Relaxed structures: AgNbO3/Ba0.5Sr0.5Zr0.25Hf0.75O3 on PrScO3(001)

Each layer is strained to the substrate's lattice, and an alloy is one ordered cell. In a superlattice, the layers' middles were held while the interfaces relaxed.

Bulk Ba0.5Sr0.5Zr0.25Hf0.75O3, strained in its (001) plane, started from a⁻a⁻c⁺ tilts (Ba0.5Sr0.5Zr0.25Hf0.75O3), relaxed in r2SCAN:
{"group": "P-1", "cell": {"a": 5.708, "b": 5.708, "c": 8.44, "alpha": 90.01, "beta": 90.02, "gamma": 90.0}, "sites": [["Ba", "2i", 0.4913, 0.9915, 0.2509], ["Hf", "1b", 0, 0, 0.5], ["Hf", "1e", 0.5, 0.5, 0], ["Hf", "1h", 0.5, 0.5, 0.5], ["O", "2i", 0.0205, 0.9657, 0.7487], ["O", "2i", 0.2066, 0.7048, 0.0278], ["O", "2i", 0.2113, 0.7111, 0.4723], ["O", "2i", 0.2833, 0.2169, 0.5003], ["O", "2i", 0.29, 0.2115, 0.9997], ["O", "2i", 0.4666, 0.5207, 0.75], ["Sr", "2i", 0.0087, 0.5085, 0.7487], ["Zr", "1a", 0, 0, 0]]}

Bulk Ba0.5Sr0.5Zr0.25Hf0.75O3, strained in its (001) plane, started from a⁻a⁻c⁻ tilts (Ba0.5Sr0.5Zr0.25Hf0.75O3), relaxed in r2SCAN:
{"group": "P2/m", "cell": {"a": 5.708, "b": 8.458, "c": 5.708, "beta": 90.0}, "sites": [["Ba", "2j", 0.5, 0.2508, 0], ["Hf", "1b", 0, 0.5, 0], ["Hf", "1g", 0.5, 0, 0.5], ["Hf", "1h", 0.5, 0.5, 0.5], ["O", "2i", 0, 0.2512, 0], ["O", "2l", 0.5, 0.25, 0.5], ["O", "2m", 0.1983, 0, 0.6965], ["O", "2m", 0.2967, 0, 0.205], ["O", "2n", 0.2013, 0.5, 0.2989], ["O", "2n", 0.292, 0.5, 0.7919], ["Sr", "2k", 0, 0.2508, 0.5], ["Zr", "1a", 0, 0, 0]]}

A superlattice of the two layers (11 Ag, 7 Ba, 10 Hf, 11 Nb, 72 O, 6 Sr and 3 Zr atoms), relaxed in r2SCAN:
120
Lattice="5.708 0 0 0 5.708 0 -0.0001 0.0008 48.7891" pbc="T T T"
O 4.166 1.176 0.052
Ag 2.96 0.053 1.935
Ag 0.066 2.819 1.864
O 0.313 5.657 1.92
O 2.479 2.772 1.998
O 4.532 1.647 3.628
O 4.126 4.465 3.624
Nb 3.139 2.885 3.821
Nb 0.275 5.663 3.925
O 1.655 1.191 4.116
O 1.273 4.105 4.119
O 5.349 0.031 5.801
Ag 0.086 2.792 5.828
O 3.196 2.863 5.811
Ag 2.923 0.004 5.88
O 1.427 1.427 7.497
O 1.427 4.281 7.497
Nb 0 0 7.746
Nb 2.854 2.854 7.746
O 4.281 1.427 7.994
O 4.281 4.281 7.994
O 0.375 0 9.682
Ag 2.883 0 9.682
O 2.479 2.854 9.682
Ag 5.679 2.854 9.682
O 4.281 1.427 11.37
O 4.281 4.281 11.37
Nb 0 0 11.619
Nb 2.854 2.854 11.619
O 1.427 1.427 11.867
O 1.427 4.281 11.867
Ag 2.825 0 13.555
O 5.333 0 13.555
Ag 0.029 2.854 13.555
O 3.229 2.854 13.555
O 1.593 1.267 15.236
O 1.271 4.117 15.246
Nb 0.033 0.258 15.474
Nb 2.832 3.115 15.475
O 4.533 1.655 15.715
O 4.054 4.51 15.713
Ag 2.821 0.125 17.37
O 2.607 2.741 17.386
Ag 5.595 3 17.447
O 0.303 5.601 17.397
O 4.347 1.47 19.232
O 4.111 4.399 19.17
Nb 5.505 5.701 19.316
Nb 2.627 2.83 19.365
O 1.49 1.313 19.478
O 1.306 4.14 19.492
O 3.049 2.861 21.289
O 5.57 5.604 21.268
Ba 2.767 5.691 21.373
Ag 5.596 2.864 21.58
O 1.139 1.674 23.327
O 1.638 4.501 23.443
Zr 5.664 5.689 23.441
O 3.978 1.153 23.485
Hf 2.83 2.833 23.451
O 4.475 4.028 23.654
O 2.725 2.785 25.543
O 0.039 0.083 25.551
Sr 0.003 2.816 25.558
Ba 2.834 5.675 25.555
O 4.535 1.687 27.649
O 4.046 4.487 27.609
O 1.652 1.175 27.712
Hf 2.833 2.835 27.655
O 1.139 3.997 27.655
Hf 5.699 5.7 27.652
Sr 5.697 2.846 29.754
O 2.859 2.86 29.763
Ba 2.855 5.695 29.757
O 5.685 5.691 29.754
Zr 0 0 31.873
O 4.014 1.171 31.873
O 1.132 1.733 31.873
Hf 2.854 2.854 31.873
O 4.576 3.976 31.873
O 1.693 4.538 31.873
O 0 0.001 33.998
Ba 2.854 0 33.995
Sr 0 2.854 33.995
O 2.854 2.854 33.988
Hf 0 0 36.102
O 1.667 1.189 36.102
O 4.559 1.706 36.103
Hf 2.854 2.854 36.102
O 1.149 4.003 36.102
O 4.041 4.52 36.102
O 0 0 38.206
Ba 2.854 0.001 38.21
Sr 0 2.855 38.209
O 2.854 2.855 38.216
O 1.127 1.726 40.322
Hf 2.849 2.847 40.335
O 4.571 3.971 40.348
O 1.698 4.535 40.314
Zr 0.005 5.699 40.336
O 4.019 1.167 40.358
O 2.784 2.843 42.451
Sr 0.017 2.854 42.458
O 0.049 5.65 42.468
Ba 2.86 5.695 42.462
O 4.566 1.672 44.479
O 4.053 4.484 44.52
O 1.662 1.166 44.617
Hf 2.867 2.82 44.568
Hf -0.001 5.68 44.573
O 1.172 3.987 44.659
O 3.021 2.777 46.671
Sr 5.692 2.831 46.672
Ba 2.858 5.655 46.688
O 5.582 5.674 46.694
O 1.255 1.438 48.481
O 1.436 4.298 48.498
Hf 2.847 2.799 48.775
O 4.423 4.116 48.764
Nb 0.03 5.657 48.78
